Relaxed point defects in GaIn3O6 (R3)

Each is one defect in a periodic cell, named by the atoms that it adds and removes. Nearby atoms may have rearranged, and its site needn't be the most stable one. Unless it was free, the lattice is the bulk crystal's, which may come from another functional.

O in place of one Ga atom (Ga5In18O37, charge -3), loosely relaxed in r2SCAN:
60
Lattice="-2.6897 7.7644 -4.744 -5.3793 6.2115 4.744 5.3793 6.2115 4.744" pbc="T T T"
In -2.683 7.79 -2.625
O -1 7.841 -1.313
O -3.564 9.184 -1.279
O -0.783 4.428 -1.195
O -0.788 11.121 -1.197
O -3.852 12.408 -1.132
In -0.087 6.278 -0.373
In -2.701 10.764 -0.316
Ga -0.014 3.117 0.239
Ga -5.396 12.436 0.278
Ga -0.003 12.426 0.253
O -1.968 6.056 0.726
O 0.98 10.929 1.041
O 1.02 1.692 1.089
O -1.766 2.956 1.118
O 0.957 7.584 1.144
O -7.134 12.248 1.137
O -1.749 12.366 1.103
O 0.717 14.04 1.098
O -4.627 14.064 1.05
O 0.643 4.75 1.151
O -4.377 11.065 1.186
O -4.633 7.533 1.289
O -1.953 9.657 1.296
O -1.647 6.977 1.869
In -5.339 9.338 1.934
In -0.058 9.268 1.949
In -2.707 14.02 1.939
In -2.739 4.609 2.026
In 2.69 10.826 2.645
In -5.371 15.6 2.602
In -0.035 15.511 2.672
In 0.04 6.18 2.821
In -2.639 10.965 2.763
O 1.778 12.511 3.279
O -3.483 15.325 3.549
O -3.56 5.913 3.645
O 1.929 6.01 3.585
O 4.613 8.009 3.624
O 1.543 9.347 3.576
O -3.825 9.404 3.63
O -3.478 12.669 3.588
O -1.176 14 3.6
O -0.759 17.248 3.629
O -0.758 10.711 3.676
O -0.652 8.018 3.754
In -2.693 7.744 4.229
In 2.687 7.799 4.4
In 0.125 12.512 4.448
In -2.708 17.1 4.375
Ga -0.021 9.385 5.001
Ga -2.701 13.973 4.974
O 1.03 7.954 5.924
O -1.778 9.178 5.878
O -1.741 12.546 5.882
O -1.98 15.569 5.871
O 0.678 10.891 5.964
In -2.74 10.888 6.657
In -0.072 12.447 7.478
O -1.185 10.897 8.318

O in place of one Ga atom (Ga5In18O37, charge -5), loosely relaxed in r2SCAN:
60
Lattice="-2.6897 7.7644 -4.744 -5.3793 6.2115 4.744 5.3793 6.2115 4.744" pbc="T T T"
In -2.692 7.827 -2.636
O -1.038 7.779 -1.297
O -0.854 11.02 -1.266
O -0.695 4.466 -1.181
O -3.57 9.145 -1.218
O -3.803 12.364 -1.033
O 1.5 12.527 -0.946
In -2.648 10.737 -0.254
O -2.998 5.657 -0.187
In -0.151 6.287 -0.197
Ga -5.35 12.415 0.223
Ga 0.011 3.153 0.259
Ga 0.239 12.501 0.712
O 0.933 10.692 0.863
O 0.744 14.363 1.022
O 1.013 1.669 1.093
O -1.762 3.1 1.121
O 1.049 7.619 1.148
O -4.596 14.043 1.09
O 0.75 4.699 1.158
O -4.329 11.059 1.213
O -7.097 12.275 1.16
O -1.617 12.359 1.205
O -4.618 7.542 1.31
O -1.958 9.608 1.376
O -1.368 6.504 1.533
In -2.708 4.911 1.753
In -0.05 9.208 1.967
In -5.319 9.358 1.952
In -2.649 14.007 1.981
In 2.661 4.67 2.085
O 1.215 12.535 2.46
In 2.683 10.937 2.739
In -5.343 15.543 2.685
In -0.013 15.656 2.651
In -2.611 10.959 2.845
In 0.038 6.144 2.92
O 1.489 9.36 3.54
O -3.418 15.317 3.523
O -3.486 5.977 3.596
O 1.913 6.045 3.633
O 4.642 8.056 3.623
O -3.794 9.387 3.644
O -3.465 12.678 3.625
O -0.713 8.021 3.744
O -1.092 14.041 3.657
O -0.749 17.314 3.654
O -0.729 10.74 3.757
In 2.674 7.884 4.32
In -2.701 7.764 4.353
In 0.348 12.522 4.408
In -2.675 17.087 4.4
Ga -0.05 9.404 5.05
Ga -2.625 13.952 5.007
O 1.013 7.969 5.912
O -1.789 9.16 5.948
O -1.954 15.602 5.927
O -1.735 12.532 5.971
O 0.55 10.814 6.184
In -0.077 12.45 7.504

O in place of one Ga atom (Ga5In18O37, charge +2, atomic moments summing to 0.8 μB), loosely relaxed in r2SCAN:
60
Lattice="-2.6897 7.7644 -4.744 -5.3793 6.2115 4.744 5.3793 6.2115 4.744" pbc="T T T"
In -2.679 7.803 -2.774
O -1.057 7.723 -1.317
O -3.499 9.172 -1.305
O -0.784 4.468 -1.093
O -0.768 11.047 -1.102
In 0.041 6.259 -0.369
In -2.751 10.872 -0.435
Ga -0.009 3.128 0.275
Ga -5.398 12.435 0.265
Ga -0.008 12.415 0.271
O -2.352 7.761 0.665
O 1.045 1.73 1.129
O -4.3 10.989 1.141
O -7.124 12.241 1.146
O -4.649 14.015 1.123
O 0.706 14.018 1.146
O -1.758 2.983 1.152
O 0.666 4.766 1.182
O -1.715 6.624 1.221
O -4.7 7.545 1.17
O 0.959 7.561 1.191
O -1.927 8.974 1.195
O 1.014 11.003 1.183
O -1.772 12.148 1.156
In -2.77 4.616 2.008
In 0.123 9.294 2.046
In -5.394 9.378 1.989
In -2.696 13.966 1.951
In 2.748 10.85 2.695
In -0.038 15.506 2.707
In -5.358 15.552 2.682
In 0.077 6.219 2.805
In -2.72 10.93 2.752
O 1.778 12.568 3.364
O -1.184 4.739 3.548
O -3.506 5.992 3.571
O 1.936 5.959 3.639
O -0.709 7.958 3.646
O 4.644 8.007 3.623
O -3.826 9.368 3.563
O -0.83 10.577 3.565
O -3.407 12.658 3.633
O -1.173 13.986 3.601
O -3.491 15.294 3.627
O -0.733 17.278 3.637
O -3.871 18.626 3.611
O 1.574 9.372 3.655
In -2.692 7.775 4.374
In 2.71 7.771 4.42
In -0.05 12.375 4.36
In -2.686 17.08 4.385
Ga -0.003 9.298 5.043
Ga -2.672 13.998 4.998
O 1.025 7.893 5.928
O -1.752 9.153 5.904
O 0.687 10.929 5.891
O -1.662 12.572 5.921
O -1.981 15.584 5.922
In -2.709 10.862 6.71
In -0.066 12.406 7.53

O in place of one Ga atom (Ga5In18O37, charge -2, atomic moments summing to 0.9 μB), loosely relaxed in r2SCAN:
60
Lattice="-2.6897 7.7644 -4.744 -5.3793 6.2115 4.744 5.3793 6.2115 4.744" pbc="T T T"
In -2.69 7.769 -2.598
O -1.013 7.827 -1.3
O -3.579 9.174 -1.267
O -0.772 4.413 -1.162
O -0.759 11.061 -1.148
O -3.851 12.429 -1.096
In -2.728 10.803 -0.407
In -0.129 6.268 -0.339
Ga -0.004 3.091 0.255
Ga -5.379 12.425 0.252
Ga -0.015 12.403 0.252
O 1.03 1.667 1.103
O -1.771 2.937 1.12
O 0.744 4.659 1.137
O 1.006 10.958 1.086
O -7.114 12.242 1.13
O -4.615 14.039 1.055
O 0.702 13.99 1.141
O 0.957 7.597 1.166
O -1.908 9.502 1.244
O -4.334 11.008 1.177
O -1.754 12.203 1.156
O -1.499 6.155 1.258
O -4.718 7.515 1.257
O -2.499 8.195 1.365
In -2.711 4.651 1.948
In -5.372 9.324 1.945
In -2.698 13.96 1.928
In 0.103 9.31 2.021
In -5.346 15.551 2.612
In 0.003 6.159 2.721
In 2.734 10.831 2.662
In -0.052 15.524 2.674
In -2.692 10.96 2.807
O 1.899 12.492 3.444
O -3.511 5.949 3.588
O 1.875 5.963 3.615
O -0.696 7.976 3.614
O 4.619 7.98 3.634
O 1.575 9.34 3.624
O -3.824 9.38 3.593
O -0.772 10.66 3.615
O -3.513 12.676 3.598
O -1.182 13.973 3.573
O -3.461 15.318 3.556
O -0.755 17.277 3.597
O -3.872 18.65 3.58
In -2.697 7.753 4.271
In 2.698 7.738 4.404
In 0.102 12.479 4.405
In -2.69 17.092 4.376
Ga -0.003 9.331 4.996
Ga -2.706 13.954 4.969
O 1.014 7.894 5.892
O -1.744 9.137 5.861
O 0.692 10.88 5.922
O -1.746 12.513 5.861
O -1.994 15.561 5.88
In -2.709 10.851 6.684
In -0.057 12.422 7.474

O in place of one Ga atom (Ga5In18O37, charge -4, atomic moments summing to 0.9 μB), loosely relaxed in r2SCAN:
60
Lattice="-2.6897 7.7644 -4.744 -5.3793 6.2115 4.744 5.3793 6.2115 4.744" pbc="T T T"
In -2.678 7.826 -2.632
O -1.028 7.833 -1.286
O -0.69 4.449 -1.172
O -3.573 9.166 -1.245
O -0.784 11.109 -1.172
O -3.813 12.378 -1.057
In -2.675 10.739 -0.267
O -2.862 5.783 -0.191
In -0.177 6.3 -0.222
Ga -5.351 12.43 0.245
Ga 0.015 3.147 0.259
Ga 0.046 12.446 0.326
O 0.975 10.85 0.95
O 0.727 14.163 1.037
O 1.027 1.7 1.126
O -1.764 3.035 1.12
O -4.605 14.056 1.097
O 0.74 4.703 1.17
O 1.013 7.628 1.191
O -4.347 11.058 1.208
O -7.102 12.276 1.162
O -1.693 12.352 1.177
O -4.601 7.545 1.344
O -1.948 9.619 1.362
O -1.412 6.422 1.516
In -2.703 4.814 1.842
In -0.027 9.29 1.981
In -5.323 9.355 1.962
In -2.681 14.003 1.997
In 2.721 10.899 2.74
In -5.348 15.586 2.678
In -0.033 15.594 2.665
In -2.634 10.972 2.825
O 1.354 12.544 2.766
In 0.051 6.149 2.882
O -3.491 5.97 3.629
O 1.938 6.013 3.615
O 4.634 8.034 3.648
O 1.523 9.366 3.585
O -3.492 12.679 3.641
O -3.445 15.335 3.561
O -0.747 17.319 3.611
O -3.86 18.685 3.646
O -0.691 8.003 3.713
O -3.793 9.387 3.654
O -0.753 10.718 3.745
O -1.134 14.042 3.653
In -2.682 7.766 4.339
In 2.686 7.84 4.374
In -2.661 17.106 4.408
In 0.236 12.518 4.501
Ga -0.023 9.383 5.03
Ga -2.669 13.981 5.008
O 1.019 7.943 5.914
O -1.767 9.154 5.926
O -1.713 12.568 5.937
O -1.959 15.604 5.924
O 0.595 10.853 6.096
In -2.696 10.895 6.708
In -0.054 12.458 7.528

O in place of one In atom (Ga6In17O37, charge +1, atomic moments summing to 1.7 μB), loosely relaxed in r2SCAN:
60
Lattice="-2.6897 7.7644 -4.744 -5.3793 6.2115 4.744 5.3793 6.2115 4.744" pbc="T T T"
In -2.592 7.865 -2.805
O 0.072 9.552 -1.576
O -0.518 10.759 -1.159
O -3.789 12.365 -1.184
O -0.788 4.416 -1.128
O -1.275 7.609 -1.083
O -3.492 9.061 -1.124
In 0.067 6.165 -0.317
In -2.7 10.809 -0.329
Ga -0.017 3.102 0.233
Ga -5.341 12.411 0.24
Ga -2.709 7.75 0.353
Ga 0.096 12.512 0.382
O 0.942 1.731 1.065
O -1.772 2.92 1.133
O -4.458 7.59 1.136
O 1.002 7.592 1.137
O -1.938 9.349 1.134
O -1.685 12.181 1.082
O -4.601 13.918 1.085
O 0.755 4.691 1.193
O -1.623 6.341 1.186
O -4.327 10.99 1.181
O 1.055 11.033 1.186
O -7.093 12.258 1.204
O 0.746 14.066 1.215
In -2.726 13.925 1.881
In -2.669 4.658 1.954
In -5.384 9.327 1.958
In 0.023 9.304 1.959
In -0.002 6.195 2.75
In -2.673 10.837 2.744
In 2.704 10.886 2.736
In 0.001 15.545 2.708
O 4.576 7.97 3.517
O -0.731 10.709 3.517
O -4.021 15.599 3.54
O 1.912 5.842 3.625
O -3.436 5.98 3.611
O -0.719 7.97 3.592
O -3.83 9.329 3.585
O 1.563 9.342 3.597
O -3.396 12.683 3.613
O 2.011 12.654 3.622
O -1.26 14.067 3.595
O -0.744 17.281 3.627
O -3.84 18.695 3.649
In 2.681 7.735 4.383
In 0.017 12.455 4.377
In -2.653 17.182 4.453
In -2.663 7.775 4.618
Ga 0.046 9.345 4.966
Ga -2.609 13.857 5.112
O -1.643 9.265 5.773
O -2.023 15.571 5.811
O 1.013 7.874 5.921
O 0.757 10.945 5.879
O -1.597 12.512 5.925
In -2.627 10.803 6.681
In 0.063 12.435 7.484

O in place of one In atom (Ga6In17O37, charge -1), loosely relaxed in r2SCAN:
60
Lattice="-2.6897 7.7644 -4.744 -5.3793 6.2115 4.744 5.3793 6.2115 4.744" pbc="T T T"
In -2.526 7.848 -2.76
O -3.805 12.363 -1.211
O -0.794 4.424 -1.145
O -1.149 7.741 -1.08
O -3.479 9.079 -1.144
O 0.17 9.333 -1.096
O -0.654 11.14 -1.038
In -2.632 10.836 -0.364
In 0.035 6.207 -0.345
Ga -0.01 3.12 0.213
Ga -5.346 12.384 0.211
Ga -2.669 7.751 0.268
Ga 0.014 12.457 0.318
O 0.927 1.728 1.036
O -4.621 13.902 1.033
O -1.766 2.924 1.118
O -4.437 7.59 1.116
O -4.331 10.979 1.143
O 0.743 4.702 1.157
O -1.638 6.335 1.17
O 1 7.566 1.186
O -1.974 9.358 1.154
O 1.064 11.028 1.194
O -7.085 12.237 1.182
O -1.749 12.264 1.188
O 0.761 14.025 1.186
In -2.681 4.655 1.946
In -5.367 9.323 1.941
In 0.009 9.305 1.898
In -2.795 14.007 1.932
In 0.002 6.195 2.734
In -2.675 10.867 2.718
In 2.689 10.897 2.725
In 0.018 15.51 2.678
O 4.592 7.98 3.505
O -0.739 10.688 3.51
O 1.904 5.949 3.617
O -3.459 5.971 3.585
O -0.732 7.971 3.571
O -3.824 9.345 3.576
O 1.559 9.344 3.588
O -3.408 12.668 3.625
O 1.966 12.651 3.605
O -1.249 14.078 3.623
O -3.801 15.38 3.588
O -0.755 17.249 3.608
O -3.795 18.684 3.621
In 2.695 7.745 4.38
In 0.001 12.452 4.358
In -2.684 17.125 4.436
In -2.67 7.767 4.608
Ga 0.035 9.343 4.935
Ga -2.639 13.874 5.103
O -1.634 9.224 5.773
O 1.021 7.892 5.917
O 0.755 10.937 5.857
O -1.631 12.485 5.913
O -1.999 15.564 5.856
In -2.656 10.713 6.735
In 0.038 12.428 7.449

O in place of one In atom (Ga6In17O37, charge -3), loosely relaxed in r2SCAN:
60
Lattice="-2.6897 7.7644 -4.744 -5.3793 6.2115 4.744 5.3793 6.2115 4.744" pbc="T T T"
In -2.547 7.854 -2.736
O -0.783 4.474 -1.15
O -3.842 12.343 -1.209
O -1.266 7.742 -1.059
O -3.554 9.092 -1.134
O -0.687 11.137 -0.989
In 0.023 6.312 -0.351
O 1.309 8.784 -0.421
In -2.608 10.815 -0.395
Ga -0.026 3.156 0.207
Ga -2.691 7.723 0.239
Ga -5.364 12.369 0.201
Ga -0.042 12.46 0.299
O 0.899 1.748 1.048
O -4.648 13.886 1.031
O -1.79 2.947 1.099
O -4.455 7.583 1.122
O -4.33 10.968 1.119
O 0.71 4.691 1.161
O -1.672 6.324 1.187
O -1.978 9.342 1.158
O 1.065 11.09 1.203
O -7.1 12.253 1.154
O -1.783 12.292 1.22
O 0.752 14.046 1.183
O 0.989 7.422 1.376
In 0.056 9.294 1.778
In -2.717 4.661 1.937
In -5.367 9.334 1.938
In -2.817 14.017 1.974
In 2.662 4.459 2.067
In -2.667 10.835 2.707
In 2.696 10.922 2.716
In -0.032 15.516 2.657
In -0.041 6.175 2.782
O -3.599 15.706 3.103
O -0.716 10.675 3.445
O 4.579 8 3.511
O 1.556 9.351 3.538
O -3.487 5.991 3.573
O 1.874 5.979 3.649
O -0.779 7.973 3.567
O -3.846 9.323 3.556
O -3.406 12.584 3.623
O 1.877 12.624 3.599
O -1.243 14.076 3.64
O -0.772 17.272 3.584
In 2.677 7.757 4.361
In -0.059 12.443 4.35
In -2.732 17.123 4.402
In -2.697 7.766 4.617
Ga 0.008 9.341 4.867
Ga -2.679 13.899 5.13
O -1.694 9.322 5.658
O 1.018 7.902 5.848
O 0.722 10.926 5.841
O -1.664 12.488 5.919
O -1.966 15.598 5.898
In 0.009 12.444 7.431
O -1.128 10.982 8.376

O in place of one In atom (Ga6In17O37, charge -5), loosely relaxed in r2SCAN:
60
Lattice="-2.6897 7.7644 -4.744 -5.3793 6.2115 4.744 5.3793 6.2115 4.744" pbc="T T T"
In -2.486 7.846 -2.679
O -3.894 12.339 -1.173
O -0.851 4.459 -1.107
O -3.5 9.107 -1.079
O -1.21 7.771 -0.973
O -0.737 11.121 -0.962
In -0.004 6.253 -0.297
In -2.647 10.865 -0.236
Ga -0.057 3.134 0.212
Ga -5.452 12.349 0.241
Ga -2.677 7.716 0.287
Ga -0.072 12.452 0.343
O 0.931 1.768 1.093
O -4.443 7.551 1.145
O 1.096 10.973 1.07
O -4.728 13.897 1.062
O -1.786 2.922 1.157
O 0.693 4.656 1.201
O -4.391 10.967 1.15
O -7.124 12.266 1.193
O -1.879 12.402 1.169
O 0.811 14 1.227
O -1.682 6.31 1.262
O -2.005 9.305 1.268
O 0.938 7.464 1.369
In -5.41 9.311 1.923
In 0.04 9.285 1.93
In -2.732 4.63 1.978
In -2.961 14.116 2.142
O -3.689 16.551 2.058
In 2.656 10.897 2.63
In 0.015 15.457 2.706
In -0.003 6.124 2.818
In -2.636 10.741 2.924
O -0.584 10.939 3.085
O -4.002 9.209 3.487
O -3.517 5.985 3.589
O 1.909 5.959 3.618
O 4.536 7.966 3.574
O 1.514 9.37 3.646
O 1.947 12.607 3.636
O -0.849 17.22 3.6
O -0.738 7.915 3.725
O -3.444 12.477 3.684
O -1.154 14.024 3.685
O -3.843 18.761 3.68
O -3.627 14.944 3.995
In -2.946 16.891 4.086
In 2.647 7.74 4.383
In -0.017 12.399 4.387
In -2.711 7.784 4.619
O -2.003 9.863 4.887
Ga -0.082 9.215 5.203
Ga -2.669 13.878 5.158
O 1.141 7.76 5.906
O 0.704 10.907 5.872
O -1.644 12.493 5.96
O -1.981 15.551 5.981
In -2.62 10.481 6.792
In -0.028 12.44 7.473

O in place of one In atom (Ga6In17O37, charge +2, atomic moments summing to 0.8 μB), loosely relaxed in r2SCAN:
60
Lattice="-2.6897 7.7644 -4.744 -5.3793 6.2115 4.744 5.3793 6.2115 4.744" pbc="T T T"
In -2.612 7.834 -2.784
O 0.048 9.504 -1.607
O -0.541 10.694 -1.181
O -3.802 12.38 -1.177
O -0.773 4.425 -1.143
O -1.201 7.689 -1.106
O -3.484 9.07 -1.129
In 0.07 6.183 -0.321
In -2.706 10.819 -0.322
Ga -0.032 3.128 0.217
Ga -5.355 12.4 0.246
Ga -2.714 7.759 0.345
Ga 0.095 12.517 0.389
O 0.933 1.715 1.039
O -1.764 2.93 1.13
O -4.456 7.594 1.142
O -1.947 9.351 1.149
O -1.686 12.182 1.082
O -4.601 13.927 1.074
O 0.756 4.682 1.191
O -1.618 6.351 1.166
O 1.005 7.586 1.151
O -4.33 10.99 1.184
O 1.051 11.041 1.197
O -7.092 12.258 1.207
O 0.747 14.075 1.213
In -5.388 9.325 1.946
In -2.713 13.925 1.884
In -2.662 4.668 1.952
In 0.025 9.309 1.951
In 0.01 6.191 2.744
In -2.667 10.845 2.747
In 2.701 10.89 2.746
In 0 15.554 2.712
O 4.593 7.972 3.535
O -0.732 10.697 3.534
O 1.912 5.835 3.629
O -3.446 5.994 3.622
O -0.712 7.965 3.597
O -3.822 9.331 3.609
O 1.562 9.338 3.603
O -3.391 12.686 3.609
O 2.024 12.669 3.629
O -1.253 14.071 3.6
O -4.071 15.55 3.557
O -0.753 17.295 3.627
O -3.851 18.675 3.646
In 2.679 7.73 4.382
In 0.025 12.459 4.366
In -2.668 17.168 4.462
In -2.644 7.778 4.584
Ga 0.057 9.356 4.969
Ga -2.605 13.848 5.117
O -1.64 9.249 5.777
O -2.027 15.568 5.814
O 1.014 7.881 5.926
O 0.763 10.952 5.886
O -1.594 12.505 5.928
In -2.628 10.803 6.687
In 0.048 12.423 7.475

O in place of one In atom (Ga6In17O37, charge -2, atomic moments summing to 0.9 μB), loosely relaxed in r2SCAN:
60
Lattice="-2.6897 7.7644 -4.744 -5.3793 6.2115 4.744 5.3793 6.2115 4.744" pbc="T T T"
In -2.535 7.851 -2.746
O -0.795 4.432 -1.151
O -3.819 12.384 -1.199
O -1.267 7.691 -1.061
O -3.525 9.083 -1.137
O 0.474 9.251 -0.993
O -0.727 11.219 -1.03
In 0.009 6.246 -0.369
In -2.632 10.827 -0.391
Ga -0.016 3.136 0.211
Ga -2.684 7.726 0.249
Ga -5.34 12.391 0.212
Ga -0.02 12.461 0.281
O 0.918 1.749 1.055
O -1.775 2.94 1.115
O 0.722 4.715 1.145
O -4.441 7.579 1.131
O -4.332 10.979 1.135
O -4.631 13.907 1.055
O -1.654 6.326 1.193
O 1 7.562 1.182
O -1.991 9.356 1.152
O 1.07 11.045 1.178
O -7.077 12.244 1.176
O -1.755 12.275 1.214
O 0.763 14.033 1.163
In 0.009 9.312 1.833
In -5.359 9.321 1.944
In -2.781 13.999 1.931
In -2.695 4.664 1.958
In 0 6.208 2.722
In -2.679 10.86 2.708
In 2.684 10.9 2.726
In 0 15.5 2.663
O 4.604 7.982 3.517
O -0.75 10.66 3.502
O -3.482 5.98 3.6
O 1.898 6.016 3.602
O -0.75 7.968 3.568
O -3.825 9.345 3.582
O 1.546 9.345 3.569
O -3.417 12.639 3.618
O 1.894 12.616 3.596
O -1.207 14.049 3.624
O -0.749 17.255 3.594
O -3.801 18.692 3.611
O -3.483 15.299 3.655
In 2.698 7.768 4.371
In -0.028 12.427 4.363
In -2.667 17.157 4.438
In -2.681 7.769 4.617
Ga 0.02 9.333 4.907
Ga -2.637 13.902 5.082
O -1.636 9.221 5.78
O 1.021 7.893 5.901
O 0.745 10.923 5.858
O -1.65 12.485 5.908
O -1.973 15.572 5.897
In -2.691 10.69 6.756
In 0.021 12.429 7.435

O in place of one In atom (Ga6In17O37, charge -4, atomic moments summing to 0.9 μB), loosely relaxed in r2SCAN:
60
Lattice="-2.6897 7.7644 -4.744 -5.3793 6.2115 4.744 5.3793 6.2115 4.744" pbc="T T T"
In -2.503 7.823 -2.692
O -3.879 12.344 -1.172
O -0.834 4.451 -1.116
O -3.512 9.086 -1.089
O -1.219 7.764 -0.998
O -0.732 11.137 -0.961
In -0.011 6.255 -0.322
In -2.646 10.842 -0.284
Ga -0.049 3.135 0.225
Ga -5.436 12.34 0.234
Ga -2.681 7.716 0.277
Ga -0.072 12.438 0.353
O 0.914 1.758 1.104
O 1.067 10.981 1.121
O -4.713 13.865 1.082
O -1.787 2.919 1.157
O 0.67 4.685 1.201
O -4.438 7.547 1.156
O -2.007 9.312 1.242
O -4.375 10.96 1.154
O -7.149 12.231 1.155
O -1.849 12.327 1.222
O 0.792 13.996 1.213
O -1.683 6.315 1.251
O 0.948 7.506 1.299
In -5.396 9.304 1.939
In 0.019 9.283 1.917
In -2.726 4.631 1.978
O -3.819 16.528 1.951
In 2.681 4.416 2.093
In -2.906 14.04 2.095
In 2.663 10.879 2.662
In 0.004 15.457 2.708
In -0.037 6.162 2.791
In -2.657 10.769 2.859
O -0.623 10.809 3.243
O -3.951 9.241 3.52
O -3.507 5.978 3.602
O 1.866 5.974 3.634
O 4.56 7.973 3.577
O 1.526 9.339 3.641
O 1.934 12.591 3.633
O -0.835 17.222 3.591
O -0.764 7.935 3.71
O -3.428 12.505 3.701
O -1.138 13.99 3.669
O -3.846 18.753 3.672
O -3.532 15.052 3.862
In -2.885 16.969 4.196
In 2.669 7.731 4.399
In -0.016 12.391 4.405
In -2.712 7.762 4.673
Ga -0.027 9.229 5.11
O -1.993 9.817 5.056
Ga -2.659 13.918 5.109
O 1.107 7.774 5.915
O 0.701 10.886 5.887
O -1.658 12.522 5.973
O -1.977 15.565 5.966
In -0.012 12.44 7.475

Ga in place of one O atom (Ga7In18O35, charge +1), loosely relaxed in r2SCAN:
60
Lattice="-2.6897 7.7644 -4.744 -5.3793 6.2115 4.744 5.3793 6.2115 4.744" pbc="T T T"
In -2.789 7.82 -2.841
In -0.068 9.334 -1.957
O -0.922 4.208 -1.169
O -3.481 9.139 -1.107
O -0.731 11.141 -1.107
In -2.669 10.938 -0.336
Ga -0.498 7.407 -0.11
Ga -5.423 12.464 0.047
Ga -0.008 12.448 0.24
Ga 0.009 3.169 0.293
Ga -2.922 7.902 0.345
O 0.909 7.653 1.15
O 1.039 1.677 1.199
O -1.742 2.934 1.184
O -1.713 6.558 1.167
O -4.533 7.568 1.184
O -2.039 9.422 1.238
O -4.497 11.032 1.231
O 1.02 11.044 1.211
O -1.732 12.236 1.156
O -7.069 12.315 1.241
O -4.676 13.921 1.199
O 0.65 14.036 1.181
O 0.694 4.659 1.254
In -2.657 4.717 1.841
In -2.626 13.993 1.943
In -5.506 9.194 2.007
In 0.006 9.367 2.05
In 0.026 6.184 2.653
In 2.612 10.892 2.737
In -0.014 15.612 2.73
In -2.598 10.799 2.769
In -5.249 12.185 2.887
O -3.456 6.024 3.543
O -1.183 4.688 3.567
O 1.892 6.006 3.602
O -0.728 7.938 3.628
O -3.864 9.349 3.624
O -3.181 12.59 3.562
O 2 12.728 3.622
O -1.09 14.081 3.64
O -3.484 15.255 3.577
O -0.813 17.352 3.585
O -3.835 18.635 3.649
O 4.671 7.856 3.683
O 1.532 9.359 3.651
O -0.741 10.614 3.677
In -2.682 7.779 4.425
In 2.7 7.775 4.381
In -0.024 12.445 4.372
In -2.729 17.028 4.41
Ga -2.688 13.94 4.959
Ga 0.008 9.307 5.055
O 1.045 7.931 5.93
O -1.737 9.112 5.944
O 0.73 10.951 5.892
O -1.67 12.565 5.92
O -2.061 15.558 5.901
In -2.712 10.872 6.685
In -0.016 12.349 7.477

Ga in place of one O atom (Ga7In18O35, charge +3), loosely relaxed in r2SCAN:
60
Lattice="-2.6897 7.7644 -4.744 -5.3793 6.2115 4.744 5.3793 6.2115 4.744" pbc="T T T"
In -2.764 7.808 -4.357
Ga -1.952 7.583 -1.75
O -0.828 4.421 -1.058
O -3.253 8.953 -1.069
O -0.678 11.047 -1.101
O -3.846 12.453 -1.097
O -3.254 6.413 -0.977
In 0.018 6.24 -0.289
In -2.651 10.86 -0.314
Ga 0.01 3.168 0.336
Ga -5.286 12.422 0.326
Ga -0.04 12.386 0.307
Ga -2.816 7.786 0.667
O -4.582 7.665 1.133
O -4.612 14.051 1.146
O 1.023 1.662 1.214
O -1.702 2.888 1.223
O 0.682 4.736 1.216
O 0.948 7.577 1.184
O -4.325 10.99 1.202
O 1.077 11.025 1.182
O -1.74 12.217 1.198
O 0.69 13.983 1.199
O -1.686 6.39 1.285
O -1.964 9.354 1.251
O -7.058 12.491 1.425
In -2.675 4.606 2.022
In 0.031 9.316 1.985
In -2.628 14 1.965
In -5.418 9.384 2.056
In 2.665 10.854 2.733
In -5.317 15.512 2.713
In 0.015 6.22 2.789
In -2.7 10.888 2.777
In 0.173 15.496 2.764
O 1.924 5.932 3.636
O 1.533 9.354 3.621
O -0.782 10.624 3.602
O -3.44 12.651 3.61
O -1.106 14.052 3.605
O -3.474 15.259 3.639
O -3.662 6.025 3.707
O 4.635 7.811 3.697
O -0.711 7.978 3.659
O -3.871 9.348 3.664
O -0.682 17.283 3.722
O -3.677 18.749 3.726
In 0.034 12.43 4.194
In -2.644 7.795 4.406
In 2.612 7.776 4.428
In -2.655 17 4.375
Ga 0.013 9.328 5.024
Ga -2.687 13.962 5.007
O 0.799 10.946 5.819
O -1.694 12.492 5.809
O -1.978 15.588 5.95
O 1.061 7.957 5.97
O -1.719 9.166 5.965
In -2.725 10.867 6.727
In -0.037 12.391 7.13

Ga in place of one O atom (Ga7In18O35, charge +5), loosely relaxed in r2SCAN:
60
Lattice="-2.6897 7.7644 -4.744 -5.3793 6.2115 4.744 5.3793 6.2115 4.744" pbc="T T T"
In -2.809 7.739 -3.219
O -3.34 9.113 -1.422
O -0.726 4.402 -1.137
O -0.721 11.077 -1.137
In -2.682 10.882 -0.427
In 0.129 6.087 -0.276
Ga -2.877 7.77 -0.224
Ga -0.008 12.405 0.243
Ga -0.081 3.059 0.329
Ga -5.277 12.321 0.312
O -1.773 6.44 0.879
O -1.886 9.123 0.895
O -4.313 7.668 1.044
O -1.792 2.923 1.138
O 0.94 7.526 1.128
O -4.263 10.921 1.125
O 1.069 11.026 1.126
O -1.748 12.203 1.137
O -7.019 12.285 1.134
O 0.58 14.052 1.103
O 1.066 1.699 1.234
O 0.733 4.609 1.168
O -4.716 13.955 1.323
In -2.666 4.659 1.924
In 0.085 9.332 1.89
In -5.389 9.321 1.955
In -2.64 13.978 1.961
Ga -2.615 7.782 2.181
In 0.083 6.176 2.747
In 2.732 10.848 2.687
In -2.646 10.924 2.681
In -0.015 15.567 2.664
In -5.277 15.621 2.795
O -3.364 6.306 3.282
O -1.003 7.864 3.297
O -3.545 9.134 3.302
O 1.951 12.679 3.325
O -1.171 4.739 3.609
O 1.941 5.946 3.563
O 1.511 9.337 3.574
O -0.774 10.562 3.562
O -3.387 12.623 3.619
O -1.112 14.05 3.601
O -3.463 15.264 3.65
O -0.705 17.358 3.595
O -3.781 18.706 3.637
O 4.723 7.97 3.664
In 2.679 7.766 4.319
In -0.022 12.394 4.265
In -2.649 17.089 4.372
In -2.619 7.747 4.73
Ga 0.084 9.428 5.029
Ga -2.647 13.985 5.012
O 0.968 7.915 5.827
O 0.768 11.025 5.831
O -1.597 12.585 5.875
O -1.964 15.585 5.92
O -1.635 9.17 5.96
In -2.632 10.909 6.69
In -0.007 12.425 7.394
